Relaxed crystal structures

NdCd12 (I4/mmm), relaxed in r2SCAN:
{"group": "I4/mmm", "cell": {"a": 9.905, "c": 5.87}, "sites": [["Nd", "2a", 0, 0, 0], ["Cd", "8f", 0.25, 0.25, 0.25], ["Cd", "8i", 0.3529, 0, 0], ["Cd", "8j", 0.2872, 0.5, 0]]}

HoCd3Pb (Cmmm), relaxed in r2SCAN:
{"group": "Cmmm", "cell": {"a": 4.421, "b": 23.94, "c": 4.503}, "sites": [["Ho", "4i", 0, 0.397, 0], ["Cd", "2a", 0, 0, 0], ["Cd", "2c", 0.5, 0, 0.5], ["Cd", "4i", 0, 0.2078, 0], ["Cd", "4j", 0, 0.2965, 0.5], ["Pb", "4j", 0, 0.1012, 0.5]]}

HoCd3Pb (Imma), relaxed in r2SCAN:
{"group": "Imma", "cell": {"a": 5.03, "b": 6.406, "c": 14.947}, "sites": [["Ho", "4e", 0, 0.25, 0.1047], ["Pb", "4e", 0, 0.25, 0.8897], ["Cd", "4b", 0, 0, 0.5], ["Cd", "8h", 0, 0.016, 0.301]]}

Cd11In (I41/amd), relaxed in r2SCAN:
{"group": "I4_1/amd", "origin": 2, "cell": {"a": 12.053, "c": 7.687}, "sites": [["Cd", "4a", 0, 0.75, 0.125], ["Cd", "8c", 0, 0, 0], ["Cd", "32i", 0.1204, 0.0475, 0.6734], ["In", "4b", 0, 0.25, 0.375]]}

Cd11In (Amm2), relaxed in r2SCAN:
{"group": "Amm2", "cell": {"a": 11.618, "b": 3.025, "c": 15.316}, "sites": [["In", "2a", 0, 0, 0], ["Cd", "2a", 0, 0, 0.3318], ["Cd", "2a", 0, 0, 0.6693], ["Cd", "2b", 0.5, 0, -0.0035], ["Cd", "2b", 0.5, 0, 0.329], ["Cd", "2b", 0.5, 0, 0.6634], ["Cd", "4c", 0.2538, 0, 0.1046], ["Cd", "4c", 0.2589, 0, 0.4377], ["Cd", "4c", 0.2504, 0, 0.7713]]}

ThRhCd2 (Cmcm), relaxed in r2SCAN:
{"group": "Cmcm", "cell": {"a": 4.057, "b": 9.554, "c": 9.12}, "sites": [["Th", "4c", 0, 0.0614, 0.25], ["Rh", "4c", 0, 0.7809, 0.25], ["Cd", "8f", 0, 0.3526, 0.0385]]}

ThRhCd2 (Fm-3m), relaxed in r2SCAN:
{"group": "Fm-3m", "cell": {"a": 7.037}, "sites": [["Th", "4a", 0, 0, 0], ["Rh", "4b", 0.5, 0.5, 0.5], ["Cd", "8c", 0.25, 0.25, 0.25]]}

RhCd2Pb (Fm-3m), relaxed in r2SCAN:
{"group": "Fm-3m", "cell": {"a": 6.902}, "sites": [["Pb", "4a", 0, 0, 0], ["Rh", "4b", 0.5, 0.5, 0.5], ["Cd", "8c", 0.25, 0.25, 0.25]]}

BaAu2Cd3 (C2/m), relaxed in r2SCAN:
{"group": "C2/m", "cell": {"a": 17.301, "b": 4.561, "c": 8.725, "beta": 116.53}, "sites": [["Ba", "4i", 0.1471, 0, 0.0698], ["Au", "4i", 0.1954, 0, 0.6817], ["Au", "4i", 0.4842, 0, 0.832], ["Cd", "4i", 0.0346, 0, 0.3708], ["Cd", "4i", 0.3178, 0, 0.5499], ["Cd", "4i", 0.3981, 0, 0.3079]]}

BaAu2Cd3 (P6/mmm), relaxed in r2SCAN:
{"group": "P6/mmm", "cell": {"a": 6.078, "c": 4.627}, "sites": [["Ba", "1a", 0, 0, 0], ["Au", "2c", "1/3", "2/3", 0], ["Cd", "3g", 0.5, 0, 0.5]]}

Ca2Cd5 (Ibam), relaxed in r2SCAN:
{"group": "Ibam", "cell": {"a": 7.612, "b": 14.055, "c": 6.59}, "sites": [["Ca", "8j", 0.1856, 0.4001, 0], ["Cd", "4a", 0, 0, 0.25], ["Cd", "8g", 0, 0.2313, 0.25], ["Cd", "8j", 0.2422, 0.6317, 0]]}
